Relaxed structures: Fd-3m YIr2(110) on P-4m2 InGaSb2(100) [zincblende (110)]

2 cells of YIr2(110) on 3 of InGaSb2(100), with [001] along [011]; the film is strained by +4.1% and +2.5% in the plane and −2.7% along its normal. The learned potential PET-MAD placed the film on the substrate, for up to three pairs of terminations. DFT then relaxed up to 6 Å on each side of the interface, with the rest of the substrate held and the rest of the film rigid, and the same atoms of each slab alone.

The interface (15 Ga, 15 In, 40 Ir, 30 Sb and 20 Y atoms), relaxed in r2SCAN+rVV10:
120
Lattice="4.4447 6.3882 0 -8.8893 6.3882 0 0 0 46.08" pbc="T T F"
Sb -2.229 4.46 6.778
Sb 2.215 4.46 6.778
Sb -2.229 10.848 6.778
In -4.452 5.939 7.529
In -0.007 5.939 7.529
In -4.452 12.327 7.529
Sb 0.003 1.752 9.221
Ga -2.217 3.246 9.161
Ga 2.228 3.246 9.161
Sb -4.441 8.14 9.221
Sb 0.003 8.14 9.221
Ga -2.217 9.634 9.161
In 0 0 11.438
Sb -2.222 4.681 11.438
Sb 2.222 4.681 11.438
In -4.445 6.388 11.438
In 0 6.388 11.438
Sb -2.222 11.069 11.438
Sb 0 1.708 13.66
Ga -2.222 3.194 13.66
Ga 2.222 3.194 13.66
Sb -4.445 8.096 13.66
Sb 0 8.096 13.66
Ga -2.222 9.582 13.66
In 0 0 15.883
Sb -2.222 4.681 15.883
Sb 2.222 4.681 15.883
In -4.445 6.388 15.883
In 0 6.388 15.883
Sb -2.222 11.069 15.883
Sb 0 1.708 18.105
Ga -2.222 3.194 18.105
Ga 2.222 3.194 18.105
Sb -4.445 8.096 18.105
Sb 0 8.096 18.105
Ga -2.222 9.582 18.105
In 0 0 20.328
Sb -2.222 4.681 20.328
Sb 2.222 4.681 20.328
In -4.445 6.388 20.328
In 0 6.388 20.328
Sb -2.222 11.069 20.328
Ga -2.13 2.946 22.262
Ga -2.212 9.606 22.525
Sb -4.38 8.089 22.618
Sb -0.002 8.072 22.602
Ga -6.62 9.574 22.554
Sb 0.079 1.576 22.731
Sb -2.045 4.603 24.31
Sb -6.973 5.235 24.274
Sb 2.504 4.967 24.635
In -4.373 6.153 24.724
In 0.051 6.352 24.89
In -1.146 1.678 25.469
Sb 0.452 8.871 26.382
Ga -4.319 11.913 26.498
Ga -2.034 10.445 26.609
Sb 1.96 3.021 26.796
Ga -1.53 4.478 26.994
Sb -3.021 7.346 26.96
Ir 0.133 1.333 27.742
Ir -0.37 6.692 27.653
Ir -4.32 4.757 27.804
Ir -4.165 9.702 27.768
Ir 0.189 4.05 28.815
Y 2.813 5.558 28.984
Y -2.488 2.443 29.102
Y -7.028 5.789 29.084
Ir -4.309 7.226 29.203
Y -1.493 8.925 29.202
Ir -2.136 5.462 29.266
Ir -6.471 8.842 29.277
Ir 0.191 6.379 30.303
Ir 0.088 1.678 30.393
Ir -4.392 4.861 30.448
Ir -4.319 9.653 30.431
Ir -4.335 12.046 31.627
Y 1.75 4.006 31.651
Y -1.536 4.059 31.696
Y -2.67 7.186 31.674
Ir 2.33 7.214 31.655
Ir 0.127 8.804 31.685
Ir -2.119 10.422 31.725
Y -6.009 7.258 31.757
Ir 0.106 1.641 32.964
Ir -4.338 4.835 32.964
Ir 0.105 6.435 32.965
Ir -4.339 9.629 32.965
Y -2.68 2.424 34.259
Ir 0.097 4.035 34.258
Y -7.124 5.618 34.259
Ir -2.116 5.637 34.26
Y 2.888 5.652 34.258
Ir -4.348 7.229 34.258
Ir -6.561 8.831 34.26
Y -1.556 8.846 34.258
Ir 0.095 1.618 35.603
Ir -4.35 4.812 35.603
Ir 0.12 6.452 35.603
Ir -4.325 9.646 35.603
Y 1.757 3.996 36.741
Y -1.535 4.074 36.742
Y -2.687 7.19 36.741
Y -5.979 7.268 36.742
Ir 2.329 7.23 36.851
Ir 0.107 8.828 36.857
Ir -2.116 10.424 36.851
Ir -4.338 12.022 36.857
Ir 0.067 1.572 38.264
Ir -4.377 4.766 38.264
Ir 0.151 6.503 38.268
Ir -4.293 9.697 38.268
Ir 0.113 4.034 39.121
Ir -2.11 5.627 39.126
Ir -4.332 7.229 39.121
Ir -6.555 8.821 39.126
Y -2.577 2.55 39.301
Y 2.802 5.527 39.297
Y -7.021 5.745 39.301
Y -1.643 8.721 39.297

The strained slab of Fd-3m YIr2(110) alone (40 Ir and 20 Y atoms), relaxed in r2SCAN+rVV10:
60
Lattice="4.4447 6.3882 0 -8.8893 6.3882 0 0 0 25.6" pbc="T T F"
Ir 0.088 1.628 7.125
Ir -4.356 4.818 7.124
Ir 0.146 6.505 7.121
Ir -4.303 9.705 7.122
Y -2.606 2.541 8.028
Y 2.843 5.595 8.027
Y -7.05 5.736 8.028
Y -1.602 8.788 8.028
Ir -2.107 5.663 8.342
Ir -6.551 8.859 8.342
Ir 0.115 4.072 8.383
Ir -4.33 7.266 8.383
Ir 0.081 1.636 9.601
Ir -4.366 4.832 9.601
Ir 0.151 6.511 9.598
Ir -4.287 9.701 9.598
Y -1.553 4.086 10.815
Y 1.785 4.054 10.815
Y -2.66 7.248 10.815
Y -5.997 7.28 10.815
Ir 2.338 7.259 10.84
Ir 0.116 8.863 10.841
Ir -2.106 10.454 10.839
Ir -4.329 12.056 10.842
Ir 0.117 1.675 12.163
Ir -4.328 4.869 12.163
Ir 0.115 6.469 12.164
Ir -4.329 9.663 12.164
Y -2.67 2.458 13.458
Ir 0.107 4.07 13.457
Y -7.114 5.652 13.458
Ir -2.106 5.671 13.459
Y 2.898 5.687 13.457
Ir -4.338 7.264 13.457
Ir -6.551 8.865 13.459
Y -1.546 8.881 13.457
Ir 0.105 1.652 14.802
Ir -4.34 4.846 14.802
Ir 0.13 6.486 14.803
Ir -4.314 9.68 14.803
Y 1.768 4.031 15.941
Y -1.524 4.109 15.941
Y -2.677 7.225 15.941
Y -5.969 7.303 15.941
Ir 2.339 7.264 16.05
Ir 0.117 8.862 16.056
Ir -2.106 10.459 16.05
Ir -4.327 12.056 16.056
Ir 0.078 1.606 17.463
Ir -4.367 4.801 17.463
Ir 0.162 6.537 17.467
Ir -4.283 9.732 17.467
Ir 0.123 4.069 18.32
Ir -2.1 5.662 18.325
Ir -4.321 7.263 18.32
Ir -6.545 8.856 18.325
Y -2.566 2.585 18.5
Y 2.812 5.562 18.496
Y -7.011 5.779 18.5
Y -1.633 8.756 18.496

The interface (15 Ga, 15 In, 40 Ir, 30 Sb and 20 Y atoms), relaxed in r2SCAN+rVV10:
120
Lattice="4.4447 6.3882 0 -8.8893 6.3882 0 0 0 48" pbc="T T F"
Sb -0.003 1.559 7.377
Sb -4.447 7.947 7.377
Sb -0.003 7.947 7.377
Ga -2.225 2.757 8.238
Ga -6.67 9.146 8.238
Ga -2.225 9.146 8.238
In 0.003 0.08 9.81
In -4.442 6.468 9.81
In 0.003 6.468 9.81
Sb -2.223 4.736 9.97
Sb 2.222 4.736 9.97
Sb -2.223 11.124 9.97
Sb 0 1.708 12.138
Ga -2.222 3.194 12.138
Ga 2.222 3.194 12.138
Sb -4.445 8.096 12.138
Sb 0 8.096 12.138
Ga -2.222 9.582 12.138
In 0 0 14.36
Sb -2.222 4.681 14.36
Sb 2.222 4.681 14.36
In -4.445 6.388 14.36
In 0 6.388 14.36
Sb -2.222 11.069 14.36
Sb 0 1.708 16.583
Ga -2.222 3.194 16.583
Ga 2.222 3.194 16.583
Sb -4.445 8.096 16.583
Sb 0 8.096 16.583
Ga -2.222 9.582 16.583
In 0 0 18.805
Sb -2.222 4.681 18.805
Sb 2.222 4.681 18.805
In -4.445 6.388 18.805
In 0 6.388 18.805
Sb -2.222 11.069 18.805
Sb 0 1.708 21.027
Ga -2.222 3.194 21.027
Ga 2.222 3.194 21.027
Sb -4.445 8.096 21.027
Sb 0 8.096 21.027
Ga -2.222 9.582 21.027
Sb -6.621 4.758 23.154
Sb 2.107 4.777 23.156
In -4.337 6.31 23.164
In -4.477 12.72 23.201
Sb -2.186 4.572 23.323
In -0.112 6.495 23.41
Sb -4.354 8.344 25.057
Ga 2.205 3.168 25.218
Sb -0.001 1.66 25.401
Ga -2.139 9.796 25.411
Ga -2.293 3.058 25.568
Sb -0.115 8.031 25.916
Sb 2.334 4.096 27.694
In -0.075 5.843 27.837
In -4.157 8.13 27.778
In 0.09 0.525 27.933
Sb -2.684 3.896 28.136
Sb -1.678 10.598 28.064
Ir -0.109 8.365 28.804
Ir 0.025 3.351 29.06
Ir -4.286 10.793 29.072
Ir -4.295 5.932 29.164
Y -6.176 8.557 30.3
Ir -2.196 2.33 30.359
Y 1.85 5.591 30.382
Ir 0.036 0.727 30.515
Ir -6.638 5.517 30.459
Y -2.654 8.668 30.46
Y -1.641 5.465 30.572
Ir -4.449 3.839 30.722
Ir 0.099 7.68 31.602
Ir 0.02 3.032 31.724
Ir -4.45 6.385 31.724
Ir -4.428 11.119 31.724
Y -2.789 3.794 33.021
Ir 2.254 3.88 32.95
Ir 0.068 5.454 33.039
Y -7.184 7.071 33.023
Ir -2.178 7.101 33.028
Y 2.815 7.1 33.027
Ir -4.413 8.691 32.987
Y -1.63 10.319 33.019
Ir 0.04 3.069 34.28
Ir -4.405 6.263 34.28
Ir 0.041 7.857 34.279
Ir -4.403 11.052 34.279
Ir 0.032 0.67 35.573
Ir -2.182 2.271 35.575
Ir -4.413 3.864 35.573
Y 1.7 5.446 35.574
Ir -6.626 5.465 35.575
Y -1.622 5.481 35.573
Y -2.745 8.641 35.574
Y -6.066 8.675 35.573
Ir 0.055 3.086 36.918
Ir -4.39 6.28 36.918
Ir 0.03 7.834 36.918
Ir -4.415 11.029 36.918
Y -2.752 3.825 38.056
Y -7.197 7.019 38.056
Y 2.845 7.097 38.057
Y -1.6 10.291 38.057
Ir 2.264 3.864 38.166
Ir 0.042 5.462 38.172
Ir -2.181 7.058 38.166
Ir -4.403 8.656 38.172
Ir 0.086 3.137 39.583
Ir -4.358 6.331 39.583
Ir 0.002 7.788 39.579
Ir -4.442 10.983 39.579
Ir 0.048 0.669 40.436
Ir -2.175 2.262 40.44
Ir -4.397 3.863 40.436
Ir -6.62 5.456 40.44
Y -1.708 5.356 40.612
Y 1.803 5.573 40.616
Y -6.153 8.55 40.612
Y -2.642 8.767 40.616

The interface (15 Ga, 15 In, 40 Ir, 30 Sb and 20 Y atoms), relaxed in r2SCAN+rVV10:
120
Lattice="4.4447 6.3882 0 -8.8893 6.3882 0 0 0 48" pbc="T T F"
Sb -2.229 4.46 7.022
Sb 2.215 4.46 7.022
Sb -2.229 10.848 7.022
In -4.452 5.939 7.772
In -0.007 5.939 7.772
In -4.452 12.327 7.772
Ga -2.217 3.246 9.404
Ga 2.228 3.246 9.404
Ga -2.217 9.634 9.404
Sb 0.003 1.752 9.464
Sb -4.441 8.14 9.464
Sb 0.003 8.14 9.464
In 0 0 11.681
Sb -2.222 4.681 11.681
Sb 2.222 4.681 11.681
In -4.445 6.388 11.681
In 0 6.388 11.681
Sb -2.222 11.069 11.681
Sb 0 1.708 13.904
Ga -2.222 3.194 13.904
Ga 2.222 3.194 13.904
Sb -4.445 8.096 13.904
Sb 0 8.096 13.904
Ga -2.222 9.582 13.904
In 0 0 16.126
Sb -2.222 4.681 16.126
Sb 2.222 4.681 16.126
In -4.445 6.388 16.126
In 0 6.388 16.126
Sb -2.222 11.069 16.126
Sb 0 1.708 18.349
Ga -2.222 3.194 18.349
Ga 2.222 3.194 18.349
Sb -4.445 8.096 18.349
Sb 0 8.096 18.349
Ga -2.222 9.582 18.349
In 0 0 20.571
Sb -2.222 4.681 20.571
Sb 2.222 4.681 20.571
In -4.445 6.388 20.571
In 0 6.388 20.571
Sb -2.222 11.069 20.571
Ga -6.624 9.508 22.698
Ga -2.215 9.472 22.68
Sb 0.013 1.711 22.813
Ga -2.207 3.199 22.765
Sb 0.021 8.086 22.828
Sb -4.414 8.003 22.905
Sb 2.041 4.863 24.686
Sb -2.068 11.049 24.798
In -4.415 12.538 24.824
Sb -2.243 4.725 24.959
In -0.113 6.627 25.264
In -4.441 6.475 25.359
Ga 1.908 3.53 26.898
Ga -1.936 3.078 27.001
Sb -4.438 8.903 26.983
Ga -6.089 4.375 27.411
Sb -8.153 6.96 27.44
Sb -0.244 7.889 27.95
Ir -4.713 6.489 28.136
Ir 0.055 3.001 28.328
Ir -2.477 2.349 29.305
Y -2.191 5.355 29.283
Ir -4.8 3.89 29.478
Ir -7.029 5.543 29.477
Y 1.447 5.511 29.515
Y -6.329 8.548 29.568
Y -2.943 8.688 29.594
Ir -0.41 0.685 29.76
Ir -0.402 3.083 30.84
Ir -4.744 6.172 30.781
Ir -0.245 7.824 30.785
Ir -4.683 11.031 30.801
Y -3.103 3.804 32.018
Ir 1.912 3.852 32.043
Ir -0.341 5.447 32.011
Ir -2.522 6.98 32.01
Y -7.566 7.031 32.128
Y 2.418 7.065 32.144
Ir -4.765 8.615 32.058
Y -1.942 10.297 32.081
Ir -4.766 6.234 33.33
Ir -0.273 3.032 33.358
Ir -0.339 7.879 33.351
Ir -4.763 11.032 33.361
Ir -0.321 0.643 34.644
Ir -2.534 2.245 34.645
Ir -4.766 3.837 34.644
Ir -6.979 5.439 34.645
Y 1.347 5.42 34.644
Y -1.974 5.454 34.643
Y -6.419 8.649 34.643
Y -3.098 8.614 34.644
Ir -0.297 3.034 35.922
Ir -4.741 6.229 35.922
Ir -0.319 7.833 35.988
Ir -4.764 11.027 35.988
Y -3.1 3.818 37.192
Y -7.544 7.012 37.192
Y 2.455 7.032 37.192
Y -1.99 10.226 37.192
Ir 1.934 3.792 37.257
Ir -0.341 5.445 37.263
Ir -2.511 6.986 37.257
Ir -4.785 8.639 37.263
Ir -0.298 3.114 38.479
Ir -4.742 6.308 38.479
Ir -0.342 7.781 38.696
Ir -4.787 10.975 38.696
Ir -0.334 0.643 39.602
Ir -2.522 2.214 39.6
Ir -4.778 3.837 39.602
Ir -6.967 5.408 39.6
Y 1.368 5.409 39.799
Y -3.076 8.603 39.799
Y -2.143 5.207 39.994
Y -6.588 8.401 39.994
Ir -0.254 3.034 40.963
Ir -4.699 6.228 40.963

The strained slab of Fd-3m YIr2(110) alone (40 Ir and 20 Y atoms), relaxed in r2SCAN+rVV10:
60
Lattice="4.4447 6.3882 0 -8.8893 6.3882 0 0 0 25.92" pbc="T T F"
Ir -0.288 3.238 6.703
Ir -4.729 6.425 6.7
Y -2.135 5.24 7.631
Y -6.579 8.434 7.631
Y 1.322 5.424 7.836
Y -3.121 8.616 7.835
Ir -0.316 0.663 7.994
Ir -2.504 2.262 7.996
Ir -4.759 3.861 7.995
Ir -6.95 5.457 7.992
Ir -0.325 7.842 9.003
Ir -4.768 11.034 9.004
Ir -0.26 2.995 9.196
Ir -4.713 6.199 9.194
Y -3.09 3.827 10.409
Ir 1.938 3.819 10.352
Ir -0.312 5.455 10.364
Y -7.533 7.019 10.408
Ir -2.508 7.013 10.351
Y 2.475 7.061 10.399
Ir -4.757 8.648 10.361
Y -1.969 10.255 10.397
Ir -0.288 7.846 11.639
Ir -4.733 11.045 11.637
Ir -0.342 3.126 11.699
Ir -4.78 6.313 11.698
Ir -0.307 0.655 12.962
Ir -2.521 2.256 12.963
Ir -4.752 3.849 12.962
Y 1.361 5.432 12.962
Ir -6.965 5.45 12.963
Y -1.961 5.466 12.961
Y -3.084 8.626 12.962
Y -6.405 8.66 12.961
Ir -0.283 3.046 14.24
Ir -4.728 6.24 14.24
Ir -0.306 7.844 14.306
Ir -4.75 11.039 14.306
Y -3.086 3.83 15.51
Y -7.531 7.024 15.51
Y 2.468 7.044 15.51
Y -1.976 10.238 15.51
Ir 1.947 3.803 15.575
Ir -0.327 5.457 15.581
Ir -2.497 6.997 15.575
Ir -4.772 8.651 15.581
Ir -0.284 3.126 16.797
Ir -4.729 6.32 16.797
Ir -0.329 7.792 17.015
Ir -4.773 10.986 17.015
Ir -0.32 0.654 17.92
Ir -2.509 2.226 17.918
Ir -4.765 3.848 17.92
Ir -6.954 5.42 17.918
Y 1.382 5.42 18.117
Y -3.063 8.614 18.117
Y -2.13 5.219 18.312
Y -6.574 8.413 18.312
Ir -0.241 3.045 19.281
Ir -4.685 6.239 19.281
